Relaxed point defects in W3Te3SSe2 (Pnnm)

Each is one defect in a periodic cell, named by the atoms that it adds and removes. Nearby atoms may have rearranged, and its site needn't be the most stable one. Unless it was free, the lattice is the bulk crystal's, which may come from another functional.

W in place of one S atom (S7Se16Te24W25, charge -2), relaxed in r2SCAN+rVV10:
72
Lattice="0 11.6726 0 0 5.8363 -10.1775 -13.8473 0 0" pbc="T T T"
W -10.484 8.091 -10.168
Te -8.531 15.75 -10.175
S -11.916 15.758 -10.173
W -10.45 5.033 -8.526
W -3.475 6.649 -8.528
Se -8.867 7.015 -8.493
Te -12.316 7.081 -8.477
Se -5.073 10.517 -8.467
Te -1.578 10.5 -8.509
W -3.47 12.471 -8.516
Te -12.374 12.766 -8.492
Se -8.822 12.813 -8.482
Te -1.591 16.345 -8.502
Se -5.064 16.357 -8.474
W -10.311 10.788 -8.199
Se -12.022 4.023 -6.827
Te -8.552 4.047 -6.839
Te -5.347 7.583 -6.772
Se -1.873 7.605 -6.804
W -3.468 9.563 -6.753
Te -5.353 13.423 -6.771
Se -1.87 13.44 -6.802
W -10.41 13.725 -6.762
W -3.466 15.393 -6.753
W -10.402 7.964 -6.694
Se -12.038 9.861 -6.67
Te -8.368 9.814 -6.605
S -4.914 4.686 -5.094
Te -1.527 4.661 -5.09
W -10.406 5.036 -5.137
W -3.449 6.581 -5.097
S -8.954 6.946 -5.075
Te -12.334 6.951 -5.092
S -4.912 10.526 -5.088
Te -1.524 10.506 -5.092
W -3.452 12.423 -5.099
Te -12.331 12.798 -5.08
S -8.953 12.782 -5.099
W -10.408 10.878 -5.034
Te -8.355 3.983 -3.57
W -10.39 2.127 -3.472
Se -12.029 4.024 -3.494
W -3.474 3.724 -3.427
Te -5.34 7.584 -3.412
Se -1.876 7.603 -3.381
W -10.414 7.894 -3.416
W -3.464 9.567 -3.428
Te -5.35 13.415 -3.409
Se -1.879 13.437 -3.376
Se -12.021 9.868 -3.348
Te -8.551 9.895 -3.343
W -10.289 4.989 -1.985
Se -8.867 1.18 -1.671
Te -12.306 1.258 -1.692
Se -5.078 4.683 -1.71
Te -1.577 4.66 -1.682
W -3.468 6.63 -1.66
Te -12.381 6.942 -1.678
Se -8.809 7.007 -1.698
Se -5.069 10.52 -1.708
Te -1.588 10.511 -1.679
W -3.478 12.479 -1.652
W -10.451 10.868 -1.641
Te -5.432 1.762 -0.001
S -2.021 1.774 -0.002
W -3.488 3.67 -0.008
Te -8.566 4.144 -0.002
W -11.63 4.76 -0.006
Te -5.408 7.58 0
S -2.018 7.599 0
W -10.48 8.005 0
W -3.481 9.503 -0.007

W in place of one S atom (S7Se16Te24W25, charge -4), relaxed in r2SCAN+rVV10:
72
Lattice="0 11.6726 0 0 5.8363 -10.1775 -13.8473 0 0" pbc="T T T"
Te -5.431 7.6 -10.174
W -10.436 13.964 -10.172
W -10.433 4.999 -8.564
W -3.458 6.66 -8.533
Se -8.867 7.01 -8.482
Te -12.282 7.069 -8.476
Se -5.048 10.518 -8.471
Te -1.564 10.497 -8.511
W -3.448 12.479 -8.522
Te -12.333 12.76 -8.511
Se -8.826 12.795 -8.498
Se -5.038 16.356 -8.475
Te -1.563 16.353 -8.503
W -10.3 10.743 -8.188
Se -12.002 4.022 -6.834
Te -8.535 4.044 -6.844
Te -5.339 7.58 -6.77
Se -1.85 7.603 -6.807
Te -5.336 13.426 -6.769
Se -1.851 13.448 -6.804
W -10.396 13.728 -6.771
W -10.385 7.996 -6.674
W -3.456 9.553 -6.745
Se -12.057 9.862 -6.667
W -3.451 15.404 -6.735
Te -8.326 9.816 -6.613
S -4.917 4.692 -5.091
Te -1.489 4.67 -5.105
W -10.39 5.031 -5.131
W -3.433 6.565 -5.11
Te -12.317 6.948 -5.088
S -8.933 6.94 -5.077
S -4.902 10.521 -5.084
Te -1.505 10.5 -5.09
W -10.394 10.859 -5.051
W -3.434 12.408 -5.113
Te -12.305 12.793 -5.076
S -8.949 12.777 -5.101
Te -8.316 3.984 -3.579
W -10.372 2.153 -3.469
Se -12.041 4.022 -3.507
W -3.458 3.761 -3.428
Te -5.327 7.587 -3.408
Se -1.869 7.604 -3.387
W -10.391 7.883 -3.419
W -3.452 9.584 -3.414
Te -5.317 13.422 -3.404
Se -1.883 13.443 -3.378
Se -11.992 9.86 -3.342
Te -8.534 9.885 -3.349
W -10.279 4.931 -2.001
Te -12.297 1.244 -1.694
Se -8.849 1.177 -1.687
Se -5.07 4.683 -1.706
Te -1.545 4.661 -1.677
W -3.448 6.617 -1.659
Te -12.325 6.939 -1.659
Se -8.814 6.984 -1.679
Se -5.072 10.525 -1.702
Te -1.549 10.512 -1.679
W -10.432 10.859 -1.612
W -3.456 12.462 -1.629
S -1.987 1.771 -0.002
W -10.469 2.247 -0.006
W -3.469 3.657 -0.016
Te -8.551 4.132 -0.002
W -11.607 4.716 -0.014
Te -5.389 7.587 -0.007
S -1.998 7.602 -0.007
W -3.46 9.51 -0.026
Te -8.452 9.946 -0.012
S -11.971 9.954 -0.004

W in place of one S atom (S7Se16Te24W25, charge +1, atomic moments summing to 0.9 μB), relaxed in r2SCAN+rVV10:
72
Lattice="0 11.6726 0 0 5.8363 -10.1775 -13.8473 0 0" pbc="T T T"
W -12.123 9.841 -10.159
W -10.408 13.895 -10.169
S -11.871 15.793 -10.172
Te -8.471 15.804 -10.175
W -10.346 8.095 -10.15
W -10.409 10.813 -8.586
W -10.406 5.083 -8.523
W -3.444 6.625 -8.525
Te -12.294 7.102 -8.478
Se -5.022 10.5 -8.464
Te -1.552 10.469 -8.524
W -3.427 12.46 -8.531
Te -12.296 12.809 -8.531
Se -8.826 12.845 -8.48
Se -5.031 16.333 -8.468
Te -1.557 16.331 -8.51
Se -8.791 7.018 -8.411
Se -12.004 4.096 -6.822
Te -8.544 4.09 -6.781
Te -5.305 7.574 -6.766
Se -1.834 7.576 -6.808
W -3.415 9.538 -6.757
Se -11.975 9.917 -6.776
Te -5.301 13.406 -6.779
Se -1.83 13.422 -6.812
W -10.426 13.784 -6.761
W -3.421 15.381 -6.759
W -10.407 7.952 -6.69
Te -8.531 9.918 -6.735
Te -1.483 4.645 -5.099
S -4.867 4.667 -5.094
W -10.426 5.117 -5.096
W -3.406 6.565 -5.093
Te -12.373 7.018 -5.064
S -4.868 10.502 -5.099
Te -1.481 10.481 -5.095
W -10.423 10.945 -5.057
W -3.406 12.398 -5.104
Te -12.37 12.848 -5.107
S -8.959 12.827 -5.121
S -8.959 6.994 -5.044
W -10.406 2.135 -3.488
W -3.416 3.699 -3.439
Se -11.995 4.082 -3.411
Te -8.522 4.089 -3.433
Te -5.301 7.571 -3.414
Se -1.829 7.585 -3.38
W -10.433 7.949 -3.407
W -3.42 9.544 -3.436
Te -8.544 9.924 -3.379
Te -5.305 13.406 -3.427
Se -1.833 13.41 -3.383
Se -12.011 9.93 -3.346
Se -8.809 1.194 -1.753
Te -12.28 1.285 -1.684
Te -1.554 4.634 -1.673
Se -5.02 4.665 -1.727
W -3.427 6.626 -1.664
Se -8.833 6.999 -1.693
Se -5.029 10.498 -1.721
Te -1.556 10.496 -1.681
W -3.443 12.462 -1.668
W -10.425 4.977 -1.614
Te -12.306 6.981 -1.641
W -10.41 10.915 -1.643
Te -5.389 1.723 -0.008
S -1.997 1.747 -0.006
W -3.462 3.638 -0.009
Te -8.367 4.12 -0.004
Te -5.371 7.563 -0.009
S -1.981 7.593 -0.007
W -3.449 9.484 -0.008

W in place of one S atom (S7Se16Te24W25, charge -1, atomic moments summing to 0.7 μB), relaxed in r2SCAN+rVV10:
72
Lattice="0 11.6726 0 0 5.8363 -10.1775 -13.8473 0 0" pbc="T T T"
W -10.479 8.081 -10.167
Te -8.594 9.998 -10.175
S -11.91 15.76 -10.174
Te -8.52 15.76 -10.174
W -10.445 5.034 -8.524
W -3.476 6.642 -8.524
Se -8.868 7.019 -8.487
Te -12.312 7.079 -8.474
Se -5.071 10.516 -8.465
Te -1.596 10.493 -8.505
W -3.473 12.475 -8.52
Te -12.338 12.764 -8.487
Se -8.819 12.819 -8.479
Te -1.592 16.343 -8.504
Se -5.067 16.353 -8.472
W -10.317 10.798 -8.178
Se -12.026 4.033 -6.827
Te -8.547 4.053 -6.836
Te -5.345 7.576 -6.771
Se -1.872 7.599 -6.803
W -3.468 9.554 -6.751
Te -5.35 13.422 -6.772
Se -1.87 13.438 -6.804
W -10.414 13.737 -6.762
W -3.464 15.393 -6.756
W -10.403 7.969 -6.688
Se -12.047 9.86 -6.662
Te -8.373 9.821 -6.607
S -4.911 4.685 -5.095
Te -1.528 4.659 -5.094
W -10.407 5.038 -5.134
W -3.448 6.582 -5.094
S -8.955 6.95 -5.07
Te -12.334 6.956 -5.09
S -4.912 10.521 -5.087
Te -1.527 10.498 -5.09
W -3.45 12.418 -5.097
Te -12.333 12.801 -5.081
S -8.958 12.788 -5.101
W -10.409 10.879 -5.037
Te -8.365 3.99 -3.564
W -10.396 2.132 -3.475
Se -12.039 4.025 -3.5
W -3.47 3.718 -3.433
Te -5.344 7.585 -3.414
Se -1.871 7.6 -3.378
W -10.415 7.904 -3.413
W -3.463 9.56 -3.428
Te -5.347 13.41 -3.414
Se -1.875 13.433 -3.379
Se -12.021 9.877 -3.345
Te -8.546 9.901 -3.343
W -10.296 5.001 -2.001
Se -8.867 1.189 -1.674
Te -12.306 1.256 -1.694
Se -5.073 4.681 -1.715
Te -1.594 4.655 -1.682
W -3.472 6.636 -1.663
Te -12.34 6.944 -1.687
Se -8.801 7.01 -1.7
Se -5.069 10.517 -1.71
Te -1.59 10.508 -1.679
W -3.477 12.476 -1.66
W -10.443 10.873 -1.641
Te -5.428 1.749 -0.003
S -2.027 1.768 -0.003
W -3.495 3.661 -0.007
W -11.649 4.712 -0.006
Te -5.412 7.579 -0.003
S -2.021 7.6 -0.002
W -10.462 8.015 -0.002
W -3.485 9.499 -0.006

W in place of one Se atom (S8Se15Te24W25, charge -2), relaxed in r2SCAN+rVV10:
72
Lattice="0 11.6726 0 0 5.8363 -10.1775 -13.8473 0 0" pbc="T T T"
W -10.392 13.807 -10.166
S -11.865 15.72 -10.151
Te -8.477 15.75 -10.105
W -10.316 10.778 -8.792
W -10.45 5.054 -8.497
W -3.454 6.614 -8.528
Te -12.29 7.144 -8.512
Se -5.044 10.493 -8.463
Te -1.538 10.467 -8.51
W -3.435 12.438 -8.527
Te -12.378 12.773 -8.489
Se -5.041 16.326 -8.462
Te -1.557 16.324 -8.516
Se -8.884 7.057 -8.419
Se -8.851 12.829 -8.435
Se -12.072 4.12 -6.801
Te -8.607 4.096 -6.768
Te -5.326 7.574 -6.771
Se -1.848 7.574 -6.814
W -3.428 9.544 -6.757
Te -8.595 10.005 -6.759
W -11.66 10.627 -6.806
Te -5.296 13.396 -6.77
Se -1.827 13.403 -6.811
W -3.418 15.376 -6.761
W -10.509 8.105 -6.718
W -10.516 13.805 -6.724
Te -1.487 4.644 -5.095
S -4.877 4.661 -5.105
W -10.477 5.131 -5.105
W -3.421 6.561 -5.1
S -9.024 7.042 -5.125
Te -12.397 7.133 -5.082
S -4.889 10.498 -5.1
Te -1.457 10.463 -5.116
W -3.404 12.375 -5.095
Te -12.445 12.794 -5.073
S -8.96 12.875 -5.097
W -10.318 10.924 -4.824
Te -8.552 4.083 -3.486
W -10.418 2.09 -3.437
W -3.432 3.699 -3.441
Se -12.024 4.06 -3.405
Te -5.319 7.564 -3.421
Se -1.847 7.578 -3.379
W -10.409 7.967 -3.391
W -3.436 9.541 -3.449
Te -5.318 13.398 -3.426
Se -1.845 13.412 -3.374
Te -8.392 9.835 -3.284
Se -12.003 9.899 -3.276
Te -12.263 1.137 -1.669
Se -8.794 1.131 -1.736
Te -1.569 4.644 -1.679
Se -5.037 4.656 -1.727
W -10.381 5.016 -1.723
W -3.45 6.617 -1.669
Te -12.273 6.977 -1.679
Se -8.799 6.981 -1.703
Se -5.037 10.493 -1.718
Te -1.57 10.483 -1.687
W -3.454 12.458 -1.669
W -10.378 10.837 -1.606
Te -8.302 4.024 -0.155
W -10.359 2.209 -0.07
S -11.881 4.037 -0.138
Te -5.403 1.715 -0.005
S -2.006 1.743 -0.007
W -3.473 3.636 -0.003
Te -5.389 7.551 -0.001
S -2.001 7.579 -0.012
W -3.463 9.476 -0.001

W in place of one Se atom (S8Se15Te24W25, charge +1, atomic moments summing to 0.9 μB), relaxed in r2SCAN+rVV10:
72
Lattice="0 11.6726 0 0 5.8363 -10.1775 -13.8473 0 0" pbc="T T T"
W -10.418 13.857 -10.159
S -11.866 15.778 -10.148
Te -8.484 15.78 -10.132
W -10.427 5.09 -8.492
W -3.448 6.611 -8.537
Se -8.835 7.054 -8.491
Te -12.276 7.181 -8.496
Se -5.02 10.49 -8.485
Te -1.55 10.456 -8.502
W -3.424 12.449 -8.53
Te -12.308 12.792 -8.455
Se -5.032 16.32 -8.478
Te -1.555 16.322 -8.519
W -10.425 10.781 -8.442
Se -8.861 12.833 -8.436
Se -12.048 4.137 -6.8
Te -8.557 4.142 -6.764
Te -5.321 7.551 -6.781
Se -1.853 7.564 -6.817
W -3.437 9.522 -6.765
W -12.142 9.895 -6.776
Te -8.384 9.968 -6.763
Te -5.295 13.395 -6.781
Se -1.826 13.417 -6.818
W -3.419 15.374 -6.765
W -10.376 8.114 -6.703
W -10.451 13.849 -6.73
W -10.419 10.875 -5.189
Te -1.485 4.645 -5.102
S -4.874 4.653 -5.101
W -10.45 5.16 -5.106
W -3.42 6.554 -5.101
Te -12.376 7.145 -5.077
Te -1.473 10.447 -5.127
S -4.865 10.495 -5.099
W -3.395 12.388 -5.111
Te -12.373 12.801 -5.124
S -8.991 12.857 -5.105
S -8.962 7.028 -5.039
W -10.436 2.108 -3.435
W -3.419 3.696 -3.445
Se -12.004 4.107 -3.392
Te -8.565 4.104 -3.431
Te -5.308 7.564 -3.418
Se -1.837 7.564 -3.386
W -10.416 7.95 -3.367
W -3.416 9.526 -3.446
Se -11.96 9.934 -3.363
Te -8.54 9.918 -3.379
Te -5.299 13.394 -3.436
Se -1.829 13.409 -3.39
Se -8.798 1.166 -1.753
Te -12.314 1.179 -1.689
Te -1.552 4.64 -1.69
Se -5.025 4.651 -1.727
W -10.403 5.084 -1.662
W -3.436 6.612 -1.67
Se -8.802 7.015 -1.662
Se -5.026 10.486 -1.731
Te -1.552 10.475 -1.69
W -3.436 12.446 -1.681
Te -12.318 7.026 -1.647
W -10.401 10.908 -1.621
W -10.38 2.21 -0.076
Te -5.382 1.717 -0.025
S -1.99 1.73 -0.016
W -3.445 3.627 -0.018
S -11.837 4.095 -0.027
Te -8.449 4.103 -0.023
Te -5.374 7.553 -0.006
S -1.984 7.578 -0.014
W -3.449 9.473 -0.016

W in place of one Se atom (S8Se15Te24W25, charge -1, atomic moments summing to 0.8 μB), relaxed in r2SCAN+rVV10:
72
Lattice="0 11.6726 0 0 5.8363 -10.1775 -13.8473 0 0" pbc="T T T"
W -10.391 13.818 -10.164
S -11.863 15.728 -10.15
Te -8.473 15.756 -10.105
W -10.316 10.782 -8.809
W -10.442 5.056 -8.496
W -3.456 6.614 -8.527
Te -12.288 7.141 -8.516
Se -5.044 10.492 -8.469
Te -1.559 10.463 -8.51
W -3.442 12.445 -8.527
Te -12.332 12.773 -8.496
Se -5.042 16.325 -8.463
Te -1.563 16.323 -8.514
Se -8.88 7.063 -8.424
Se -8.841 12.831 -8.437
Se -12.067 4.118 -6.803
Te -8.594 4.102 -6.767
Te -5.329 7.567 -6.772
Se -1.852 7.571 -6.813
W -3.437 9.534 -6.759
Te -8.615 10.019 -6.758
W -11.668 10.58 -6.81
Te -5.305 13.397 -6.771
Se -1.834 13.408 -6.811
W -3.424 15.373 -6.759
W -10.502 8.095 -6.721
W -10.496 13.814 -6.721
Te -1.491 4.645 -5.096
S -4.881 4.659 -5.102
W -10.472 5.127 -5.105
W -3.424 6.558 -5.099
S -9.021 7.04 -5.121
Te -12.392 7.13 -5.082
S -4.882 10.498 -5.096
Te -1.483 10.457 -5.105
W -3.409 12.387 -5.096
Te -12.416 12.789 -5.066
S -8.953 12.881 -5.091
W -10.32 10.935 -4.806
Te -8.547 4.087 -3.483
W -10.421 2.1 -3.438
W -3.432 3.697 -3.442
Se -12.028 4.068 -3.406
Te -5.32 7.557 -3.419
Se -1.848 7.573 -3.378
W -10.408 7.97 -3.39
W -3.437 9.531 -3.439
Te -5.318 13.398 -3.426
Se -1.842 13.411 -3.376
Te -8.397 9.841 -3.288
Se -12.009 9.897 -3.272
Te -12.263 1.138 -1.671
Se -8.797 1.135 -1.742
Te -1.571 4.644 -1.683
Se -5.036 4.656 -1.728
W -10.381 5.016 -1.723
W -3.451 6.619 -1.666
Te -12.27 6.981 -1.68
Se -8.8 6.983 -1.7
Se -5.039 10.492 -1.716
Te -1.572 10.48 -1.683
W -3.452 12.455 -1.669
W -10.377 10.836 -1.609
Te -8.307 4.027 -0.153
W -10.362 2.213 -0.076
S -11.888 4.036 -0.145
Te -5.4 1.712 -0.008
S -2.006 1.74 -0.007
W -3.47 3.633 -0.009
Te -5.393 7.554 -0.002
S -1.999 7.579 -0.008
W -3.464 9.474 -0.003

W in place of one Te atom (S8Se16Te23W25, charge +2), relaxed in r2SCAN+rVV10:
72
Lattice="0 11.6726 0 0 5.8363 -10.1775 -13.8473 0 0" pbc="T T T"
Te -5.434 7.597 -10.161
Te -5.434 13.437 -10.152
W -3.513 15.36 -10.156
S -2.052 7.631 -10.148
W -3.523 9.524 -10.148
Te -8.363 9.871 -10.065
S -2.049 13.465 -10.15
W -10.311 5.011 -8.552
Te -12.206 6.978 -8.559
W -3.504 6.674 -8.492
Se -8.739 6.987 -8.481
Te -1.62 10.535 -8.482
W -3.498 12.505 -8.489
Te -12.244 12.864 -8.525
Te -1.622 16.372 -8.48
Se -5.089 10.543 -8.411
W -10.366 10.825 -8.411
Se -8.753 12.79 -8.428
Se -5.085 16.379 -8.436
Se -11.946 4.101 -6.84
Te -8.448 4.073 -6.789
Se -1.885 7.62 -6.779
W -10.345 8.044 -6.77
Se -12.134 9.882 -6.832
W -8.701 9.858 -6.822
Se -1.886 13.465 -6.78
W -10.371 13.809 -6.776
Te -5.37 7.64 -6.736
W -3.464 9.585 -6.719
Te -5.357 13.449 -6.735
W -3.48 15.424 -6.722
W -10.371 10.888 -5.275
S -8.916 12.807 -5.165
S -4.927 4.711 -5.061
Te -1.541 4.691 -5.062
W -10.351 5.069 -5.116
W -3.469 6.611 -5.068
Te -12.288 6.978 -5.083
S -8.904 6.97 -5.132
S -4.922 10.55 -5.07
Te -1.534 10.527 -5.056
W -3.458 12.445 -5.066
Te -12.316 12.868 -5.129
Te -8.4 9.87 -3.617
W -10.328 2.078 -3.461
W -10.324 7.907 -3.453
W -3.479 3.746 -3.404
Se -11.895 4.055 -3.372
Te -8.447 4.059 -3.42
Te -5.353 7.609 -3.386
W -3.479 9.584 -3.408
Se -11.902 9.865 -3.442
Te -5.353 13.445 -3.391
Se -1.888 7.619 -3.348
Se -1.883 13.46 -3.346
Se -8.704 1.116 -1.776
W -10.278 10.822 -1.758
Te -12.186 1.095 -1.739
Se -5.088 4.705 -1.689
Te -12.189 6.951 -1.68
Se -8.712 6.963 -1.728
Se -5.084 10.543 -1.693
Te -1.613 10.525 -1.651
Te -1.619 4.688 -1.645
W -10.294 4.996 -1.627
W -3.495 6.664 -1.633
W -3.491 12.502 -1.637
S -11.723 9.882 -0.069
W -10.3 2.115 -0.049
S -11.754 4.013 -0.007
W -10.292 7.972 -0.02
Te -8.36 9.898 -0.048

W in place of one Te atom (S8Se16Te23W25, charge -2, atomic moments summing to 1.6 μB), relaxed in r2SCAN+rVV10:
72
Lattice="0 11.6726 0 0 5.8363 -10.1775 -13.8473 0 0" pbc="T T T"
W -10.369 7.922 -10.153
S -11.753 9.883 -10.115
Te -8.405 9.837 -10.036
Te -12.438 6.87 -8.674
W -10.375 5.013 -8.627
W -3.478 6.679 -8.521
Se -8.727 6.915 -8.537
Te -1.586 10.542 -8.507
Se -5.077 10.55 -8.454
W -3.482 12.51 -8.523
Te -12.192 12.776 -8.486
Se -5.072 16.39 -8.464
Te -1.605 16.363 -8.505
W -10.296 10.775 -8.389
Se -8.753 12.757 -8.384
W -10.535 7.662 -6.989
Se -11.939 4.086 -6.842
Te -8.52 4.084 -6.812
Te -5.359 7.643 -6.77
Se -1.865 7.634 -6.808
W -3.453 9.599 -6.751
Te -5.352 13.455 -6.767
Se -1.874 13.473 -6.813
Se -11.938 9.824 -6.739
W -10.38 13.782 -6.704
W -3.47 15.429 -6.748
W -9.138 9.503 -6.243
S -8.93 7.028 -5.178
S -4.918 4.726 -5.091
Te -1.521 4.699 -5.094
W -10.372 5.096 -5.091
W -3.451 6.621 -5.1
Te -12.318 6.974 -5.054
Te -1.506 10.54 -5.093
S -4.911 10.559 -5.098
W -10.464 11.155 -5.063
W -3.445 12.452 -5.097
S -8.867 12.89 -5.095
Te -12.442 12.989 -5.099
Te -8.405 9.926 -3.553
W -10.365 2.16 -3.474
W -3.468 3.762 -3.434
Se -11.941 4.102 -3.351
Te -8.458 4.097 -3.416
Te -5.349 7.627 -3.422
Se -1.873 7.633 -3.378
W -10.308 7.899 -3.395
W -3.46 9.598 -3.44
Se -11.942 9.862 -3.409
Te -5.348 13.458 -3.419
Se -1.875 13.474 -3.375
Te -12.198 1.129 -1.75
Se -8.79 1.148 -1.746
Se -5.075 4.718 -1.713
Te -1.597 4.705 -1.678
W -3.483 6.678 -1.664
Se -8.708 6.937 -1.679
Te -12.178 6.954 -1.66
Te -1.589 10.538 -1.68
Se -5.07 10.554 -1.725
W -10.335 10.809 -1.73
W -3.478 12.512 -1.666
W -10.307 4.987 -1.624
S -11.801 9.836 -0.086
Te -8.392 9.893 -0.051
Te -5.419 1.776 -0.006
S -2.033 1.804 -0.005
W -3.497 3.701 0
Te -5.426 7.611 -0.004
S -2.032 7.639 -0.005
W -10.3 7.973 0.001
W -3.499 9.532 -0.011

W in place of one Te atom (S8Se16Te23W25, charge -4), loosely relaxed in r2SCAN+rVV10:
72
Lattice="0 11.6726 0 0 5.8363 -10.1775 -13.8473 0 0" pbc="T T T"
S -1.99 7.654 -10.174
W -10.042 8.349 -10.168
W -3.498 6.716 -8.564
Te -12.228 6.859 -8.514
Se -8.789 6.883 -8.515
Te -1.59 10.539 -8.502
Se -5.091 10.557 -8.485
W -10.396 10.853 -8.519
W -3.477 12.513 -8.539
Te -12.272 12.846 -8.488
Se -8.766 12.767 -8.473
Se -5.076 16.406 -8.473
Te -1.605 16.399 -8.505
W -10.356 16.513 -8.473
Te -8.464 9.849 -6.883
Te -5.378 7.636 -6.774
Se -1.884 7.638 -6.827
W -10.347 7.887 -6.777
W -3.481 9.598 -6.757
Se -11.99 9.819 -6.816
Te -5.346 13.456 -6.775
Se -1.879 13.479 -6.813
Se -11.991 4.013 -6.741
Te -8.454 4.013 -6.705
W -10.365 13.755 -6.728
W -3.473 15.44 -6.747
S -4.916 4.736 -5.084
Te -1.531 4.711 -5.086
W -3.457 6.634 -5.101
Te -12.271 6.936 -5.12
S -8.928 6.922 -5.088
Te -1.525 10.542 -5.095
S -4.923 10.57 -5.094
W -10.378 10.831 -5.116
W -3.449 12.459 -5.097
S -8.925 12.75 -5.091
Te -12.287 12.766 -5.059
W -10.365 5 -5.037
Te -8.462 9.839 -3.467
W -10.36 2.041 -3.421
W -3.481 3.761 -3.419
Se -12.003 3.98 -3.375
Te -5.347 7.63 -3.41
Se -1.883 7.645 -3.375
W -10.366 7.906 -3.427
W -3.471 9.615 -3.435
Se -11.99 9.836 -3.425
Te -5.357 13.454 -3.4
Se -1.888 13.468 -3.353
Te -8.471 3.99 -3.283
Te -12.22 1.043 -1.659
Se -8.793 1.055 -1.673
Se -5.085 4.723 -1.69
Te -1.595 4.7 -1.678
W -10.423 5.038 -1.69
Se -8.751 6.925 -1.69
Te -12.301 7.019 -1.684
Se -5.09 10.57 -1.714
Te -1.584 10.563 -1.681
W -10.359 10.683 -1.703
W -3.476 6.684 -1.64
W -3.492 12.531 -1.603
Te -5.52 1.857 0.001
W -3.491 3.688 0.001
S -11.887 4.056 -0.008
W -8.63 4.255 -0.034
Te -5.435 7.636 -0.002
S -2.025 7.663 0
W -10.339 7.962 -0.003
W -3.501 9.557 -0.018
S -11.81 9.822 -0.003
Te -8.411 9.863 -0.003

W in place of one Te atom (S8Se16Te23W25, charge +1, atomic moments summing to 0.8 μB), loosely relaxed in r2SCAN+rVV10:
72
Lattice="0 11.6726 0 0 5.8363 -10.1775 -13.8473 0 0" pbc="T T T"
Te -5.424 7.604 -10.162
S -2.041 7.632 -10.152
W -3.507 9.528 -10.153
Te -5.423 13.439 -10.157
S -2.039 13.468 -10.157
W -3.504 15.363 -10.16
Te -8.374 9.875 -10.056
W -10.322 4.998 -8.547
W -3.494 6.675 -8.495
Te -12.227 6.968 -8.543
Se -8.728 6.964 -8.464
Te -1.605 10.535 -8.487
W -10.386 10.854 -8.45
W -3.485 12.505 -8.496
Te -12.263 12.871 -8.527
Te -1.613 16.372 -8.482
Se -5.076 10.546 -8.421
Se -8.756 12.792 -8.434
Se -5.079 16.381 -8.441
Se -11.95 4.085 -6.832
Te -8.466 4.057 -6.784
Se -1.876 7.624 -6.784
W -10.349 7.98 -6.768
Se -12.098 9.881 -6.827
W -8.757 9.876 -6.823
Se -1.877 13.468 -6.785
W -10.379 13.791 -6.773
Te -5.361 7.643 -6.742
W -3.455 9.59 -6.726
Te -5.349 13.446 -6.742
W -3.475 15.424 -6.728
W -10.385 10.904 -5.225
S -4.921 4.714 -5.067
Te -1.535 4.69 -5.069
W -10.356 5.054 -5.107
W -3.46 6.613 -5.075
Te -12.302 6.968 -5.09
S -8.889 6.951 -5.141
Te -1.524 10.53 -5.061
S -4.912 10.552 -5.074
W -3.449 12.447 -5.071
S -8.919 12.809 -5.15
Te -12.325 12.869 -5.117
Te -8.408 9.88 -3.605
W -10.337 2.09 -3.452
W -10.326 7.911 -3.477
W -3.473 3.748 -3.409
Se -11.915 4.056 -3.364
Te -8.45 4.06 -3.411
Te -5.346 7.612 -3.393
Se -1.879 7.622 -3.355
W -3.469 9.586 -3.413
Se -11.927 9.859 -3.429
Te -5.346 13.446 -3.396
Se -1.874 13.464 -3.35
Se -8.722 1.12 -1.755
Te -12.183 1.102 -1.719
Se -5.079 4.708 -1.692
Te -1.608 4.691 -1.654
Te -12.183 6.959 -1.695
Se -8.726 6.966 -1.736
Se -5.076 10.546 -1.698
Te -1.604 10.529 -1.656
W -10.29 10.816 -1.744
W -10.302 4.993 -1.629
W -3.485 6.667 -1.64
W -3.483 12.505 -1.641
S -11.744 9.881 -0.064
W -10.308 2.115 -0.015
S -11.776 4.011 -0.011
W -10.302 7.978 -0.017
Te -8.371 9.896 -0.042

W in place of one Te atom (S8Se16Te23W25, charge -1, atomic moments summing to 0.7 μB), relaxed in r2SCAN+rVV10:
72
Lattice="0 11.6726 0 0 5.8363 -10.1775 -13.8473 0 0" pbc="T T T"
W -10.363 7.935 -10.176
S -11.761 9.883 -10.125
Te -8.4 9.84 -10.034
Te -12.4 6.881 -8.654
W -10.372 4.995 -8.603
W -3.48 6.681 -8.52
Se -8.754 6.922 -8.518
Te -1.589 10.543 -8.507
Se -5.071 10.552 -8.453
W -3.481 12.513 -8.522
Te -12.2 12.772 -8.491
Se -5.074 16.392 -8.466
Te -1.608 16.366 -8.506
W -10.31 10.77 -8.399
Se -8.762 12.752 -8.384
W -10.529 7.665 -6.909
Se -11.957 4.076 -6.845
Te -8.506 4.071 -6.815
Te -5.355 7.644 -6.771
Se -1.865 7.633 -6.807
W -3.451 9.597 -6.751
Te -5.35 13.455 -6.766
Se -1.874 13.476 -6.813
W -3.472 15.429 -6.751
Se -11.949 9.824 -6.741
W -10.386 13.792 -6.708
W -9.128 9.535 -6.235
S -8.886 6.98 -5.188
S -4.918 4.725 -5.091
Te -1.529 4.698 -5.094
W -10.372 5.08 -5.114
W -3.454 6.622 -5.101
Te -1.511 10.539 -5.09
S -4.907 10.562 -5.097
W -10.467 11.166 -5.08
W -3.444 12.456 -5.097
S -8.872 12.897 -5.097
Te -12.447 12.994 -5.094
Te -12.336 6.953 -5.04
Te -8.404 9.921 -3.554
W -10.366 2.136 -3.451
W -10.296 7.892 -3.461
W -3.469 3.763 -3.431
Te -8.469 4.086 -3.412
Te -5.347 7.628 -3.421
Se -1.876 7.634 -3.378
W -3.462 9.6 -3.437
Se -11.933 9.859 -3.423
Te -5.345 13.458 -3.418
Se -1.877 13.477 -3.372
Se -11.931 4.094 -3.35
Te -12.217 1.128 -1.738
Se -8.77 1.144 -1.743
Se -5.076 4.719 -1.712
Te -1.598 4.708 -1.678
W -3.484 6.678 -1.664
Se -8.717 6.949 -1.702
Te -12.168 6.966 -1.676
Te -1.592 10.539 -1.678
Se -5.071 10.556 -1.722
W -10.338 10.834 -1.742
W -3.478 12.512 -1.663
W -10.307 4.993 -1.617
S -11.787 9.839 -0.09
Te -8.4 9.897 -0.056
Te -5.418 1.778 -0.005
S -2.032 1.805 -0.002
W -3.497 3.702 -0.001
Te -5.424 7.612 -0.001
S -2.033 7.64 -0.005
W -10.301 7.967 -0.001
W -3.5 9.533 -0.009
